Relaxed structures from a DFT study of the aqueous equilibrium [Zn(C6H4O2)(H2O)4] ⇌ [Zn(C6H4O2)(OH)(H2O)]⁻ + 2 H2O + H⁺; ligand, in any protonation state: catecholate

They can include metastable forms and fragments. Learned potentials proposed many of the starting structures.

A dissolved species (6 C, 10 H, 5 O and 1 Zn atoms, singlet), relaxed in B3LYP-D4 in a continuum of water:
22
pbc="F F F"
Zn 1.373 -0.361 0.632
O -0.382 0.317 1.246
C -1.182 0.499 0.182
C -2.493 0.982 0.296
C -3.303 1.161 -0.839
C -2.801 0.854 -2.106
C -1.489 0.369 -2.241
C -0.663 0.182 -1.122
O 0.591 -0.279 -1.212
H -2.876 1.219 1.293
H -4.322 1.54 -0.724
H -3.422 0.99 -2.995
H -1.087 0.126 -3.23
O 2.1 -0.351 2.674
O 3.07 0.808 0.203
O 2.069 -2.345 0.507
H 2.611 -1.127 2.958
H 3.332 0.81 -0.733
H 2.034 -2.85 1.337
H 3.878 0.609 0.704
H 1.375 -0.273 3.315
H 1.587 -2.881 -0.145

A dissolved species (6 C, 8 H, 4 O and 1 Zn atoms, singlet), relaxed in B3LYP-D4 in a continuum of water:
19
pbc="F F F"
Zn -1.77 -0.535 0.4
O -0.183 -0.202 1.482
C 0.808 0.133 0.634
C 2.096 0.463 1.08
C 3.11 0.81 0.172
C 2.841 0.829 -1.199
C 1.557 0.502 -1.665
C 0.532 0.155 -0.775
O -0.71 -0.16 -1.195
H 2.295 0.445 2.156
H 4.106 1.065 0.545
H 3.625 1.097 -1.913
H 1.336 0.515 -2.737
O -2.751 -2.311 0.592
O -3.397 0.619 0.851
H -2.326 -3.073 0.162
H -4.225 0.401 0.388
H -3.68 -2.327 0.303
H -3.267 1.574 0.721

A dissolved species (6 C, 14 H, 7 O and 1 Zn atoms, singlet), relaxed in B3LYP-D4 in a continuum of water:
28
pbc="F F F"
Zn 0.69 0.221 1.459
O -1.491 -1.313 -0.184
C -1.295 -0.654 -1.341
C -2.034 -0.997 -2.488
C -1.865 -0.342 -3.717
C -0.929 0.69 -3.815
C -0.18 1.051 -2.687
C -0.33 0.411 -1.439
O 0.414 0.814 -0.405
H -2.763 -1.808 -2.393
H -2.462 -0.641 -4.583
H -0.776 1.217 -4.761
H 0.556 1.859 -2.753
O 0.821 2.295 2.117
O 0.706 -1.881 0.959
O -1.42 0.165 1.878
O 2.883 0.264 1.321
O 1.052 -0.253 3.545
H 0.474 -0.955 3.886
H 1.577 2.489 2.694
H -1.663 -0.36 2.656
H 3.167 0.726 0.516
H -0.186 -1.813 0.452
H 0.915 2.9 1.363
H 3.248 -0.632 1.232
H 0.543 -2.456 1.722
H -1.61 -0.429 1.058
H 1.956 -0.568 3.71

A dissolved species (6 C, 12 H, 6 O and 1 Zn atoms, singlet), relaxed in B3LYP-D4 in a continuum of water:
25
pbc="F F F"
Zn 0.968 0.547 -1.409
O -2.094 1.47 -0.105
C -1.874 0.369 0.674
C -2.478 0.309 1.934
C -2.317 -0.808 2.766
C -1.532 -1.879 2.33
C -0.927 -1.83 1.068
C -1.089 -0.727 0.202
O -0.534 -0.713 -1.011
H -3.081 1.161 2.259
H -2.799 -0.831 3.747
H -1.389 -2.756 2.967
H -0.322 -2.669 0.711
O 1.371 -0.588 -3.142
O 1.866 0.183 0.498
O 2.899 1.457 -1.904
O -0.066 2.193 -1.55
H 2.292 -0.63 -3.448
H 1.067 -1.509 -3.087
H 1.403 -0.503 1.009
H 2.8 -0.079 0.485
H 3.672 0.893 -1.736
H 3.065 2.268 -1.397
H 0.39 2.959 -1.174
H -1.293 1.716 -0.685

A dissolved species (6 C, 12 H, 6 O and 1 Zn atoms, singlet), relaxed in B3LYP-D4 in a continuum of water:
25
pbc="F F F"
Zn -0.295 0.853 1.069
O 0.779 -0.832 0.823
C 0.702 -1.212 -0.458
C 1.326 -2.372 -0.943
C 1.228 -2.748 -2.294
C 0.496 -1.957 -3.182
C -0.138 -0.791 -2.72
C -0.054 -0.396 -1.375
O -0.649 0.709 -0.909
H 1.898 -2.985 -0.239
H 1.726 -3.657 -2.642
H 0.412 -2.239 -4.236
H -0.715 -0.165 -3.409
O -2.225 -0.156 1.643
O -1.453 2.666 1.389
O 0.071 0.88 3.204
O 1.439 2.251 0.876
H -2.064 -0.909 2.235
H -2.619 -0.549 0.848
H -1.372 3.298 0.656
H -2.402 2.472 1.451
H 0.951 0.538 3.431
H 0.033 1.764 3.603
H 1.641 2.401 -0.062
H 1.283 3.137 1.241

A dissolved species (6 C, 10 H, 5 O and 1 Zn atoms, singlet), relaxed in B3LYP-D4 in a continuum of water:
22
pbc="F F F"
Zn 0.863 -1.077 -0.7
O -0.835 -1.019 0.317
C -1.136 0.259 0.6
C -2.275 0.623 1.331
C -2.561 1.971 1.608
C -1.701 2.972 1.152
C -0.553 2.628 0.417
C -0.248 1.288 0.13
O 0.836 0.924 -0.567
H -2.943 -0.169 1.684
H -3.457 2.229 2.181
H -1.914 4.024 1.363
H 0.127 3.406 0.055
O 2.795 -1.354 0.1
O 0.716 -3.228 -0.861
O 1.174 -1.133 -2.781
H 3.078 -0.626 0.678
H 2.909 -2.165 0.623
H 0.288 -3.637 -0.092
H 1.555 -3.705 -0.971
H 1.694 -1.878 -3.127
H 1.589 -0.332 -3.14

A dissolved species (6 C, 12 H, 6 O and 1 Zn atoms, singlet), relaxed in B3LYP-D4 in a continuum of water:
25
pbc="F F F"
Zn -0.434 1.003 -0.882
O 0.004 -0.963 -0.892
C 0.419 -1.319 0.33
C 0.807 -2.631 0.644
C 1.24 -2.978 1.936
C 1.291 -2.004 2.936
C 0.906 -0.684 2.644
C 0.469 -0.314 1.362
O 0.097 0.936 1.059
H 0.766 -3.387 -0.146
H 1.537 -4.009 2.15
H 1.626 -2.262 3.944
H 0.942 0.087 3.422
O -0.919 3.111 -0.869
O -2.639 0.77 -0.503
O 1.56 1.738 -1.593
O -0.954 0.962 -2.994
H -0.39 3.638 -1.489
H -1.844 3.3 -1.096
H -2.792 0.667 0.45
H -2.961 -0.058 -0.894
H 2.159 1.814 -0.833
H 1.987 1.09 -2.178
H -1.774 1.438 -3.205
H -1.105 0.054 -3.303

A dissolved species (6 C, 10 H, 5 O and 1 Zn atoms, singlet), relaxed in B3LYP-D4 in a continuum of water:
22
pbc="F F F"
Zn -1.555 1.084 0.505
O 0.001 0.824 -1.199
C 0.666 -0.367 -1.002
C 1.729 -0.79 -1.794
C 2.347 -2.021 -1.527
C 1.883 -2.808 -0.468
C 0.813 -2.375 0.325
C 0.177 -1.143 0.081
O -0.839 -0.704 0.821
H 2.068 -0.154 -2.617
H 3.182 -2.356 -2.147
H 2.357 -3.769 -0.252
H 0.451 -2.988 1.154
O -2.941 1.938 -0.489
O -2.641 1.063 2.381
O -0.137 2.443 1.331
H -2.695 1.997 -1.423
H -3.095 1.892 2.602
H 0.459 2.823 0.665
H -2.103 0.851 3.161
H 0.395 1.358 -1.906
H -0.521 3.203 1.799

A dissolved species (6 C, 12 H, 6 O and 1 Zn atoms, singlet), relaxed in B3LYP-D4 in a continuum of water:
25
pbc="F F F"
Zn -1.051 0.22 1.661
O 0.497 -0.804 1.006
C 1.038 -0.472 -0.172
C 2.162 0.362 -0.308
C 2.671 0.686 -1.574
C 2.066 0.18 -2.728
C 0.949 -0.661 -2.617
C 0.447 -0.981 -1.358
O -0.657 -1.789 -1.237
H 2.634 0.751 0.599
H 3.545 1.338 -1.653
H 2.459 0.432 -3.716
H 0.462 -1.072 -3.505
O -1.564 0.971 3.343
O -2.129 -1.755 1.902
O -2.345 0.433 -0.014
O -0.236 2.198 0.987
H -2.935 -1.698 2.441
H -1.96 0.288 3.903
H -2.202 1.27 -0.484
H 0.528 2.073 0.397
H 0.109 2.712 1.735
H -0.752 -2 -0.289
H -1.576 -2.415 2.349
H -2.159 -0.265 -0.67

A dissolved species (6 C, 8 H, 4 O and 1 Zn atoms, singlet), relaxed in B3LYP-D4 in a continuum of water:
19
pbc="F F F"
Zn 1.075 -1.977 0.626
O -0.725 -1.3 0.85
C -0.894 -0.021 0.504
C -2.152 0.607 0.496
C -2.282 1.95 0.12
C -1.162 2.699 -0.255
C 0.105 2.097 -0.252
C 0.223 0.765 0.123
O 1.431 0.089 0.164
H -3.027 0.02 0.786
H -3.273 2.412 0.12
H -1.265 3.745 -0.55
H 1 2.656 -0.538
O 2.321 -2.838 1.73
O 1.055 -2.786 -1.299
H 2.849 -3.469 1.219
H 1.921 -3.021 -1.673
H 0.627 -2.22 -1.964
H 2.173 0.592 -0.208

A dissolved species (6 C, 10 H, 5 O and 1 Zn atoms, singlet), relaxed in B3LYP-D4 in a continuum of water:
22
pbc="F F F"
Zn 1.364 -0.326 0.64
O -0.409 0.307 1.252
C -1.202 0.494 0.185
C -2.528 0.938 0.298
C -3.33 1.127 -0.841
C -2.807 0.872 -2.11
C -1.48 0.426 -2.244
C -0.662 0.23 -1.121
O 0.606 -0.193 -1.211
H -2.928 1.135 1.297
H -4.361 1.474 -0.726
H -3.422 1.018 -3.003
H -1.062 0.223 -3.235
O 2.095 -0.287 2.673
O 3.117 0.756 0.201
O 1.982 -2.34 0.537
H 2.886 -0.821 2.853
H 3.367 0.745 -0.737
H 1.949 -2.823 1.38
H 3.919 0.513 0.692
H 1.431 -0.589 3.314
H 1.474 -2.878 -0.093

A dissolved species (6 C, 10 H, 5 O and 1 Zn atoms, singlet), relaxed in B3LYP-D4 in a continuum of water:
22
pbc="F F F"
Zn 1.363 -0.344 0.645
O -0.4 0.327 1.245
C -1.193 0.504 0.176
C -2.508 0.978 0.28
C -3.31 1.155 -0.861
C -2.795 0.855 -2.125
C -1.479 0.378 -2.25
C -0.662 0.194 -1.124
O 0.596 -0.259 -1.206
H -2.901 1.211 1.275
H -4.333 1.526 -0.753
H -3.411 0.989 -3.019
H -1.068 0.14 -3.237
O 2.078 -0.309 2.687
O 3.086 0.784 0.209
O 2.04 -2.338 0.543
H 2.738 -0.984 2.918
H 3.346 0.77 -0.727
H 2.019 -2.827 1.383
H 3.889 0.563 0.709
H 1.356 -0.429 3.325
H 1.549 -2.885 -0.092

A dissolved species with 12 outer waters (6 C, 36 H, 18 O and 1 Zn atoms, singlet), relaxed in B3LYP-D4 in a continuum of water:
61
pbc="F F F"
Zn 0.088 0.423 0.783
O 0.911 -1.462 0.748
C 0.777 -2.007 -0.473
C 1.315 -3.259 -0.804
C 1.134 -3.806 -2.084
C 0.408 -3.1 -3.047
C -0.136 -1.845 -2.732
C 0.04 -1.284 -1.46
O -0.471 -0.082 -1.127
H 1.877 -3.803 -0.04
H 1.562 -4.783 -2.321
H 0.26 -3.52 -4.046
H -0.707 -1.285 -3.477
O -1.847 -0.257 1.672
O -0.74 2.417 0.774
O 0.725 0.618 2.822
O 1.924 1.377 0.04
H -1.734 -0.521 2.598
H -2.229 -1.044 1.198
H -0.374 2.933 0.011
H -1.72 2.407 0.689
H 1.598 0.174 2.883
H 0.862 1.571 3.039
H 2.639 1.527 0.706
H 1.734 2.241 -0.378
O -2.829 1.557 -3.88
H -3.353 2.367 -3.791
H -3.031 1.029 -3.066
O 0.001 -3.069 2.654
H -0.793 -2.66 3.029
H 0.303 -2.443 1.932
O -0.166 1.704 -3.058
H -1.073 1.768 -3.437
H -0.261 1.02 -2.329
O 0.63 3.514 -1.265
H 0.683 4.438 -1.551
H 0.322 2.98 -2.047
O -3.069 0.069 -1.573
H -3.379 0.698 -0.889
H -2.077 0.034 -1.425
O 2.222 -2.983 4.249
H 1.996 -2.61 5.114
H 1.36 -3.045 3.762
O -3.398 1.761 0.693
H -3.042 1.025 1.243
H -4.13 2.15 1.194
O 0.689 3.344 2.962
H 0.062 3.197 2.218
H 0.156 3.726 3.675
O 3.931 1.467 1.907
H 3.693 0.555 2.2
H 3.715 2.037 2.661
O -2.949 -2.16 0.111
H -3.147 -1.481 -0.577
H -3.815 -2.475 0.413
O 2.988 -1.053 2.381
H 2.859 -1.71 3.102
H 2.322 -1.304 1.685
O 1.627 0.587 -4.823
H 0.979 1.006 -4.205
H 2.079 1.332 -5.245

A dissolved species with 12 outer waters (6 C, 34 H, 17 O and 1 Zn atoms, singlet), relaxed in B3LYP-D4 in a continuum of water:
58
pbc="F F F"
Zn 0.21 0.596 -0.016
O -1.566 1.073 0.826
C -2.522 1.264 -0.109
C -3.849 1.557 0.223
C -4.81 1.757 -0.781
C -4.442 1.664 -2.125
C -3.114 1.371 -2.472
C -2.143 1.17 -1.481
O -0.862 0.876 -1.766
H -4.123 1.627 1.28
H -5.843 1.985 -0.505
H -5.185 1.818 -2.912
H -2.815 1.297 -3.521
O 0.99 0.49 1.962
O 1.762 1.861 -0.518
O 0.701 -1.377 -0.441
H 1.85 0.021 2.113
H 1.686 2.041 -1.496
H 0.352 -1.985 0.272
H 1.635 2.733 -0.042
H 0.329 0.051 2.533
H 0.265 -1.631 -1.291
O -0.208 -2.82 1.594
H -0.829 -3.555 1.377
H -0.724 -2.144 2.096
O 3.341 -0.8 2.338
H 3.081 -1.759 2.272
H 3.729 -0.687 3.219
O -1.032 3.37 2.076
H -1.25 2.491 1.654
H -0.916 3.176 3.017
O 1.273 4.097 0.83
H 1.955 4.273 1.495
H 0.456 3.862 1.346
O -0.374 -1.41 -2.941
H -1.152 -1.875 -3.281
H -0.689 -0.517 -2.606
O -1.848 -4.916 0.909
H -2.644 -4.628 0.434
H -2.188 -5.412 1.671
O 3.332 -1.473 -1.473
H 2.457 -1.551 -1.038
H 3.759 -0.733 -0.982
O 2.437 -3.327 2.055
H 2.558 -3.897 2.829
H 1.46 -3.202 1.97
O -1.441 -0.686 2.784
H -2.079 -0.598 3.506
H -1.696 -0.022 2.082
O 1.174 1.996 -3.138
H 1.6 1.162 -3.449
H 0.298 1.688 -2.795
O 4.201 0.643 0.109
H 3.988 0.158 0.936
H 3.381 1.146 -0.091
O 2.151 -0.537 -3.822
H 1.266 -0.936 -3.682
H 2.662 -0.837 -3.033

A dissolved species (6 C, 7 H, 4 O and 1 Zn atoms, charge -1, singlet), relaxed in B3LYP-D4 in a continuum of water:
18
pbc="F F F"
Zn 0.697 1.788 1.175
O 1.269 -0.102 1.023
C 0.59 -0.665 0.011
C 0.732 -2.017 -0.334
C 0.006 -2.577 -1.399
C -0.875 -1.78 -2.134
C -1.033 -0.423 -1.805
C -0.319 0.155 -0.745
O -0.448 1.448 -0.406
H 1.425 -2.633 0.248
H 0.135 -3.634 -1.647
H -1.445 -2.206 -2.966
H -1.72 0.21 -2.375
O -0.626 1.741 2.867
O 1.681 3.34 1.664
H -0.983 2.608 3.122
H -1.404 1.175 2.73
H 2.318 3.571 0.973

A dissolved species (6 C, 9 H, 5 O and 1 Zn atoms, charge -1, singlet), relaxed in B3LYP-D4 in a continuum of water:
21
pbc="F F F"
Zn -1.704 0.164 0.532
O -0.678 -0.11 -1.154
C 0.583 -0.469 -0.881
C 1.54 -0.693 -1.881
C 2.858 -1.066 -1.562
C 3.23 -1.219 -0.224
C 2.286 -0.999 0.795
C 0.965 -0.626 0.5
O 0.042 -0.41 1.44
H 1.238 -0.57 -2.927
H 3.584 -1.234 -2.362
H 4.252 -1.509 0.037
H 2.571 -1.117 1.845
O -3.204 -0.665 1.432
O -1.438 2.212 1.254
O -3.275 1.174 -0.844
H -0.839 2.23 2.018
H -2.875 -1.225 2.149
H -2.891 1.889 -1.375
H -3.995 1.593 -0.348
H -2.25 2.65 1.556

A dissolved species (6 C, 5 H, 3 O and 1 Zn atoms, charge -1, singlet), relaxed in B3LYP-D4 in a continuum of water:
15
pbc="F F F"
Zn 0.458 -0.89 2.549
O 1.469 -0.899 0.887
C 0.714 -0.305 -0.057
C 1.145 -0.145 -1.38
C 0.325 0.48 -2.334
C -0.938 0.951 -1.968
C -1.387 0.799 -0.645
C -0.583 0.179 0.319
O -0.977 0.014 1.597
H 2.137 -0.516 -1.657
H 0.682 0.596 -3.361
H -1.582 1.439 -2.705
H -2.374 1.165 -0.347
O 0.835 -1.507 4.259
H 0.076 -1.361 4.844

A dissolved species (6 C, 9 H, 5 O and 1 Zn atoms, charge -1, singlet), relaxed in B3LYP-D4 in a continuum of water:
21
pbc="F F F"
Zn 2.395 0.264 -0.575
O 0.744 -0.803 -0.758
C -0.359 -0.64 -0.029
C -0.427 0.009 1.217
C -1.646 0.127 1.903
C -2.819 -0.402 1.36
C -2.775 -1.057 0.118
C -1.567 -1.171 -0.56
O -1.494 -1.802 -1.775
H 0.491 0.415 1.652
H -1.669 0.637 2.87
H -3.768 -0.311 1.893
H -3.68 -1.479 -0.329
O 1.485 2.258 -0.55
O 3.44 0.28 -2.198
O 3.251 0.168 1.15
H -0.555 -1.746 -2.043
H 0.666 2.267 -0.027
H 1.218 2.548 -1.438
H 2.881 0.046 -2.952
H 4.189 0.392 1.071

A dissolved species with 12 outer waters (6 C, 31 H, 16 O and 1 Zn atoms, charge -1, singlet), relaxed in B3LYP-D4 in a continuum of water:
54
pbc="F F F"
Zn 0.246 0.009 0.602
O 0.922 -1.827 0.2
C 0.295 -2.277 -0.913
C 0.448 -3.59 -1.375
C -0.217 -4.022 -2.533
C -1.04 -3.138 -3.236
C -1.202 -1.82 -2.784
C -0.547 -1.375 -1.629
O -0.674 -0.112 -1.168
H 1.095 -4.27 -0.814
H -0.086 -5.051 -2.88
H -1.56 -3.469 -4.139
H -1.842 -1.118 -3.326
O -1.187 -0.081 2.065
O 1.392 1.469 1.109
H -1.809 0.696 1.938
H -1.716 -0.922 1.993
H 2.06 1.583 0.407
O -3.058 1.131 -1.057
H -2.195 0.648 -1.153
H -2.978 1.92 -1.64
O 3.243 1.215 -1.086
H 3.427 0.278 -0.816
H 4.102 1.603 -1.312
O 3.511 -1.368 -0.256
H 3.958 -1.387 0.604
H 2.558 -1.584 -0.054
O 0.579 -0.959 4.119
H 1.399 -0.483 3.841
H -0.118 -0.547 3.569
O 2.756 0.435 3.137
H 3.047 1.155 3.716
H 2.268 0.883 2.38
O 0.363 -3.214 2.433
H 0.511 -2.516 3.111
H 0.64 -2.769 1.588
O -2.232 -2.545 1.871
H -1.347 -2.92 2.119
H -2.832 -2.814 2.583
O -2.725 3.431 -2.601
H -3.311 4.144 -2.307
H -1.822 3.683 -2.266
O -0.214 3.938 -1.701
H 0.24 3.117 -2.02
H -0.231 3.846 -0.721
O -2.61 2.074 1.472
H -2.837 1.785 0.549
H -1.829 2.666 1.358
O -0.265 3.498 1.048
H 0.424 2.759 1.117
H 0.026 4.2 1.647
O 0.905 1.588 -2.57
H 1.769 1.466 -2.118
H 0.299 0.959 -2.1

A dissolved species with 12 outer waters (6 C, 33 H, 17 O and 1 Zn atoms, charge -1, singlet), relaxed in B3LYP-D4 in a continuum of water:
57
pbc="F F F"
Zn -0.467 -0.417 -0.548
O 0.222 -1.224 -2.368
C 1.561 -1.335 -2.347
C 2.3 -1.837 -3.428
C 3.7 -1.925 -3.363
C 4.373 -1.508 -2.212
C 3.648 -1.004 -1.121
C 2.251 -0.91 -1.171
O 1.521 -0.442 -0.142
H 1.762 -2.158 -4.325
H 4.258 -2.319 -4.217
H 5.463 -1.573 -2.155
H 4.162 -0.675 -0.213
O -1.919 -1.674 -0.121
O -0.615 0.449 1.45
O -1.157 1.331 -1.491
H 0.101 1.107 1.557
H -2.052 -2.259 -0.885
H -1.061 1.221 -2.47
H -2.121 1.544 -1.316
H -1.431 0.845 1.837
O -0.079 3.493 -0.122
H 0.613 3.052 0.419
H -0.391 2.773 -0.716
O 1.578 -2.147 1.954
H 1.592 -1.513 1.188
H 0.684 -2.564 1.906
O -4.029 -0.272 0.682
H -3.696 0.218 1.461
H -3.25 -0.827 0.373
O 1.346 -0.543 4.111
H 1.432 -1.147 3.321
H 0.48 -0.123 3.996
O -2.546 3.744 0.991
H -1.608 3.74 0.66
H -2.759 4.665 1.204
O -3.668 1.957 -0.881
H -3.894 1.157 -0.34
H -3.434 2.648 -0.225
O -0.969 -3.211 1.778
H -1.475 -3.012 2.579
H -1.37 -2.621 1.059
O 1.811 1.889 1.13
H 1.867 1.029 0.633
H 2.337 1.77 1.954
O -0.616 0.605 -4.056
H -0.29 -0.184 -3.527
H -1.383 0.282 -4.552
O -1.382 -3.32 -2.683
H -0.721 -2.577 -2.593
H -0.967 -4.074 -2.239
O 3.174 1.392 3.499
H 2.527 0.704 3.803
H 3.106 2.107 4.15
O -2.877 1.543 2.538
H -2.829 1.703 3.492
H -2.817 2.43 2.103

A dissolved species with 12 outer waters (6 C, 35 H, 18 O and 1 Zn atoms, charge -1, singlet), relaxed in B3LYP-D4 in a continuum of water:
60
pbc="F F F"
Zn -0.136 -0.028 -0.014
O 1.231 0.516 1.432
C 1.603 1.802 1.29
C 2.483 2.433 2.179
C 2.84 3.78 2.006
C 2.313 4.508 0.937
C 1.429 3.891 0.038
C 1.06 2.547 0.196
O 0.227 1.919 -0.648
H 2.888 1.854 3.015
H 3.529 4.253 2.712
H 2.586 5.558 0.795
H 1.012 4.45 -0.804
O -1.513 -0.473 -1.408
O 1.518 -0.941 -1.338
O -0.243 -2.087 0.88
O -1.841 0.449 1.45
H -2.073 0.291 -1.603
H 1.928 -1.692 -0.858
H 1.021 -1.342 -2.09
H 0.599 -2.561 0.685
H -0.957 -2.54 0.367
H -2.47 -0.314 1.498
H -1.407 0.481 2.337
O 0.223 0.474 -5.012
H 0.851 0.405 -5.746
H 0.731 0.907 -4.277
O 2.321 -2.921 0.417
H 2.723 -2.381 1.15
H 2.764 -3.782 0.417
O -0.22 0.357 3.693
H 0.417 0.405 2.931
H -0.34 -0.609 3.827
O -3.389 2.653 0.942
H -4.297 2.325 0.86
H -2.849 1.853 1.158
O -0.261 -1.702 -3.311
H -0.096 -1.075 -4.049
H -0.821 -1.175 -2.649
O -2.004 3.155 -1.478
H -2.58 3.038 -0.693
H -1.151 2.726 -1.197
O -2.387 -2.792 -0.655
H -2.164 -1.871 -1.009
H -2.185 -3.399 -1.4
O -3.547 -1.706 1.587
H -4.473 -1.467 1.435
H -3.286 -2.235 0.8
O -1.466 -4.123 -2.965
H -1.029 -3.277 -3.238
H -2.144 -4.286 -3.637
O 1.613 1.49 -2.886
H 1.025 1.734 -2.116
H 2 0.655 -2.567
O -0.609 -2.412 3.591
H -0.481 -2.355 2.613
H 0.139 -2.937 3.91
O 3.049 -1.175 2.311
H 3.916 -0.76 2.194
H 2.384 -0.49 1.995
